Cubic Rb3CrS4 from first principles

This crystal was modelled from Rb3CrSe4 (I-43m; itself a constructed crystal) by replacing Se by S.

The geometry is from PBEsol (VASP, 500 eV cutoff) under symmetry constraints. Values from the machine-learned potential SevenNet-l3i5 and N12 (VASP) follow a separate relaxation.

Computing times, on virtual CPUs of a shared Intel Xeon server
Method | k-points | One run
PBEsol (VASP) | 6×6×6 | not given
N12 (VASP) | 6×6×6 | not given
r2SCAN (GPAW) | 6×6×6 | 3.9 min on 8 CPUs
SevenNet-l3i5 | n/a | under 1 s on 1 CPU
One run is the wall time to compute the 8-atom cell from scratch, at fixed geometry with those k-points, plus any analysis of its bands, orbitals and charges, which differs between methods.

The formation energy's elemental references include the S8 molecule. N12 is a nonseparable gradient functional of the Minnesota family, fitted to molecules and solids. The density of states is a broadened average over interpolated bands, and can be 20% or more from the value at the Fermi level itself. Bulk Rb3CrS4 was computed with parallel spins. At its relaxed geometry under PBEsol, one antiparallel start ends about 30 meV per magnetic atom higher, and no other order was tried.

Property | PBEsol | SevenNet-l3i5 | N12
Formation energy (eV/atom) | −0.923 | −0.943 | −0.819
Spin moment per atom (μB) | 0.12 | n/a | 0.13
Volume per atom (Å³) | 29.93 | 31.66 | 30.84
Density of states at E_F (states/eV per atom) | 0.53 | n/a | 0.56

It has no band gap in PBEsol, and the states at the Fermi level are mainly Cr d and S p. The hybrid HSE06 in the program VASP has no result, as it failed a test of convergence. PBEsol+DMFT in the program w2dynamics has no result, as its self-consistent loop didn't settle.

At 0 K, SevenNet-l3i5 finds almost no stiffness against one strain.

data_Rb3CrS4
_symmetry_space_group_name_H-M 'I-43m'
_symmetry_Int_Tables_number 217
_cell_length_a 7.824
_cell_length_b 7.824
_cell_length_c 7.824
_cell_angle_alpha 90
_cell_angle_beta 90
_cell_angle_gamma 90
loop_
_atom_site_label
_atom_site_fract_x
_atom_site_fract_y
_atom_site_fract_z
Cr1 0 0 0
S1 0.3436 0.3436 0.3436
Rb1 0 0 0.5